Relaxed structures: P63mc ZnO(10-10) on I-42m Zr3GeO8(001)

3 cells of ZnO(10-10) on 2 of Zr3GeO8(001), with [0001] along [100]; the film is strained by +3.3% and −3.7% in the plane and −0.1% along its normal. The learned potential PET-MAD placed the film on the substrate, for up to three pairs of terminations. DFT then relaxed up to 6 Å on each side of the interface, with the rest of the substrate held and the rest of the film rigid, and the same atoms of each slab alone.

The strained slab of P63mc ZnO(10-10) alone (48 O and 48 Zn atoms), relaxed in r2SCAN+rVV10:
96
Lattice="5.0088 0 0 0 10.0177 0 0 0 33.6" pbc="T T F"
O 2.642 1.4 6.614
O 2.642 4.74 6.612
O 2.641 8.079 6.612
Zn 4.475 1.401 6.899
Zn 4.474 4.739 6.898
Zn 4.474 8.079 6.897
Zn 2.133 3.071 7.389
Zn 2.132 6.41 7.388
Zn 2.133 9.748 7.388
O 0.165 3.07 7.492
O 0.165 6.41 7.491
O 0.165 9.749 7.491
O 2.661 3.068 9.363
Zn 4.628 3.068 9.419
O 2.661 6.407 9.363
Zn 4.628 6.407 9.419
O 2.661 9.745 9.363
Zn 4.627 9.745 9.419
Zn 2.15 1.397 10.246
Zn 2.15 4.736 10.246
Zn 2.15 8.076 10.246
O 0.166 1.398 10.263
O 0.165 4.738 10.264
O 0.166 8.076 10.264
O 2.659 1.398 12.159
Zn 4.637 1.394 12.15
O 2.659 4.737 12.159
Zn 4.637 4.733 12.15
O 2.659 8.076 12.159
Zn 4.637 8.072 12.15
O 0.155 3.066 13.05
Zn 2.133 3.065 13.059
O 0.155 6.405 13.05
Zn 2.133 6.404 13.059
O 0.155 9.744 13.05
Zn 2.133 9.743 13.059
Zn 4.637 3.063 14.947
Zn 4.637 6.402 14.947
Zn 4.637 9.742 14.947
O 2.659 3.067 14.956
O 2.659 6.406 14.956
O 2.659 9.746 14.956
O 0.155 1.396 15.847
O 0.155 4.736 15.847
O 0.155 8.075 15.847
Zn 2.133 1.395 15.856
Zn 2.133 4.734 15.856
Zn 2.133 8.073 15.856
Zn 4.637 1.394 17.744
Zn 4.637 4.733 17.744
Zn 4.637 8.072 17.744
O 2.659 1.398 17.753
O 2.659 4.737 17.753
O 2.659 8.076 17.753
O 0.155 3.066 18.644
O 0.155 6.405 18.644
O 0.155 9.744 18.644
Zn 2.133 3.065 18.653
Zn 2.133 6.404 18.653
Zn 2.133 9.743 18.653
O 2.659 3.067 20.55
Zn 4.637 3.063 20.541
O 2.659 6.406 20.55
Zn 4.637 6.402 20.541
O 2.659 9.746 20.55
Zn 4.637 9.742 20.541
O 0.155 1.396 21.441
Zn 2.133 1.395 21.45
O 0.155 4.736 21.441
Zn 2.133 4.734 21.45
O 0.155 8.075 21.441
Zn 2.133 8.073 21.45
O 2.673 1.399 23.337
O 2.673 4.738 23.337
O 2.673 8.077 23.337
Zn 4.656 1.397 23.354
Zn 4.656 4.736 23.354
Zn 4.656 8.075 23.354
O 0.158 3.067 24.236
Zn 2.125 3.068 24.182
O 0.158 6.407 24.236
Zn 2.125 6.407 24.182
O 0.158 9.746 24.236
Zn 2.125 9.746 24.182
O 2.67 3.071 26.11
O 2.67 6.41 26.11
O 2.67 9.749 26.11
Zn 4.637 3.071 26.212
Zn 4.637 6.41 26.212
Zn 4.637 9.749 26.212
Zn 1.97 1.401 26.703
Zn 1.97 4.74 26.703
Zn 1.97 8.08 26.703
O 0.137 1.401 26.988
O 0.137 4.74 26.988
O 0.137 8.08 26.988

The interface (8 Ge, 112 O, 48 Zn and 24 Zr atoms), relaxed in r2SCAN+rVV10:
192
Lattice="5.0088 0 0 0 10.0177 0 0 0 56" pbc="T T F"
O 1.163 1.177 6.954
O 3.839 3.853 6.955
O 1.163 6.186 6.954
O 3.839 8.861 6.955
Zr 2.498 0.009 7.912
Zr 5.004 2.514 7.913
Zr 2.498 5.018 7.912
Zr 5.004 7.523 7.913
O 3.505 1.508 8.804
O 1.502 3.511 8.803
O 3.505 6.516 8.804
O 1.502 8.52 8.803
O 1.074 1.077 9.63
O 3.936 3.934 9.63
O 1.074 6.085 9.63
O 3.936 8.943 9.63
Ge 0 0 10.541
Zr 2.503 2.506 10.517
Ge 0 5.009 10.541
Zr 2.503 7.514 10.517
O 3.93 1.078 11.453
O 1.079 3.932 11.453
O 3.93 6.087 11.453
O 1.079 8.941 11.453
O 1.519 1.519 12.196
O 3.49 3.49 12.196
O 1.519 6.528 12.196
O 3.49 8.499 12.196
Zr 2.504 0 13.148
Zr 0 2.504 13.148
Zr 2.504 5.009 13.148
Zr 0 7.513 13.148
O 4.023 0.986 14.099
O 0.986 4.023 14.099
O 4.023 5.994 14.099
O 0.986 9.032 14.099
O 1.435 1.435 14.824
O 3.573 3.573 14.824
O 1.435 6.444 14.824
O 3.573 8.582 14.824
Zr 0 0 15.761
Ge 2.504 2.504 15.761
Zr 0 5.009 15.761
Ge 2.504 7.513 15.761
O 3.573 1.435 16.698
O 1.435 3.573 16.698
O 3.573 6.444 16.698
O 1.435 8.582 16.698
O 0.986 0.986 17.423
O 4.023 4.023 17.423
O 0.986 5.994 17.423
O 4.023 9.032 17.423
Zr 2.504 0 18.375
Zr 0 2.504 18.375
Zr 2.504 5.009 18.375
Zr 0 7.513 18.375
O 3.49 1.519 19.326
O 1.519 3.49 19.326
O 3.49 6.528 19.326
O 1.519 8.499 19.326
O 1.069 1.069 20.052
O 3.94 3.94 20.052
O 1.069 6.078 20.052
O 3.94 8.949 20.052
Ge 0 0 20.988
Zr 2.504 2.504 20.988
Ge 0 5.009 20.988
Zr 2.504 7.513 20.988
O 3.941 1.054 21.936
O 1.105 3.96 21.888
O 3.932 6.07 21.907
O 1.065 8.955 21.923
O 1.516 1.538 22.693
O 3.512 3.467 22.656
O 1.519 6.546 22.672
O 3.475 8.491 22.671
Zr 2.512 4.988 23.536
Zr 5.005 7.527 23.627
Zr 2.475 10.008 23.585
Zr 4.982 2.464 23.68
O 0.999 4.049 24.486
O 3.952 6.017 24.519
O 3.902 0.98 24.61
O 0.991 9.063 24.567
O 3.675 3.562 25.334
O 3.698 8.522 25.341
O 1.235 1.491 25.404
O 1.265 6.526 25.351
Ge 2.453 2.546 26.151
Zr 0.025 5.044 26.223
Ge 2.512 7.492 26.156
Zr 4.916 9.969 26.352
O 1.546 3.807 26.985
O 3.379 6.244 27.035
O 1.647 8.729 27.06
O 3.367 1.431 27.163
O 4.509 9.086 28.208
O 0.367 5.518 28.36
Zn 2.337 5.427 28.571
O 0.503 2.056 28.829
Zn 2.528 8.936 28.766
Zn 2.409 2.108 28.908
Zn 4.713 7.17 29.256
Zn 4.953 3.791 29.429
O 2.976 3.873 29.549
O 2.735 7.148 29.535
Zn 4.765 0.523 29.643
O 2.783 0.454 29.833
O 0.233 7.203 31.219
O 0.344 3.897 31.39
Zn 2.322 3.887 31.418
Zn 2.216 7.168 31.397
O 0.259 0.474 31.536
Zn 2.216 0.5 31.66
O 2.81 2.23 32.346
Zn 4.788 2.232 32.305
O 2.801 5.547 32.333
Zn 4.778 5.562 32.28
Zn 4.737 8.777 32.319
O 2.769 8.782 32.357
O 0.261 2.186 34.221
Zn 2.24 2.182 34.213
O 0.261 5.525 34.221
Zn 2.24 5.521 34.213
O 0.261 8.864 34.221
Zn 2.24 8.86 34.213
O 2.766 0.515 35.113
Zn 4.745 0.513 35.121
O 2.766 3.854 35.113
Zn 4.745 3.853 35.121
O 2.766 7.193 35.113
Zn 4.745 7.192 35.121
O 0.261 0.516 37.018
Zn 2.24 0.512 37.01
O 0.261 3.855 37.018
Zn 2.24 3.851 37.01
O 0.261 7.194 37.018
Zn 2.24 7.19 37.01
O 2.766 2.184 37.91
Zn 4.745 2.183 37.918
O 2.766 5.524 37.91
Zn 4.745 5.522 37.918
O 2.766 8.863 37.91
Zn 4.745 8.861 37.918
O 0.261 2.186 39.815
Zn 2.24 2.182 39.807
O 0.261 5.525 39.815
Zn 2.24 5.521 39.807
O 0.261 8.864 39.815
Zn 2.24 8.86 39.807
O 2.766 0.515 40.706
Zn 4.745 0.513 40.715
O 2.766 3.854 40.706
Zn 4.745 3.853 40.715
O 2.766 7.193 40.706
Zn 4.745 7.192 40.715
O 0.261 0.516 42.612
Zn 2.24 0.512 42.604
O 0.261 3.855 42.612
Zn 2.24 3.851 42.604
O 0.261 7.194 42.612
Zn 2.24 7.19 42.604
O 2.766 2.184 43.503
Zn 4.745 2.183 43.512
O 2.766 5.524 43.503
Zn 4.745 5.522 43.512
O 2.766 8.863 43.503
Zn 4.745 8.861 43.512
O 0.276 2.187 45.399
Zn 2.259 2.185 45.416
O 0.276 5.526 45.399
Zn 2.259 5.524 45.416
O 0.276 8.866 45.399
Zn 2.259 8.863 45.416
Zn 4.737 0.517 46.244
Zn 4.737 3.856 46.244
Zn 4.737 7.195 46.244
O 2.77 0.516 46.298
O 2.77 3.855 46.298
O 2.77 7.195 46.298
O 0.273 0.52 48.172
O 0.273 3.859 48.172
O 0.273 7.198 48.172
Zn 2.24 0.52 48.275
Zn 2.24 3.859 48.275
Zn 2.24 7.198 48.275
Zn 4.582 2.189 48.766
Zn 4.582 5.529 48.766
Zn 4.582 8.868 48.766
O 2.749 2.189 49.051
O 2.749 5.528 49.051
O 2.749 8.868 49.051
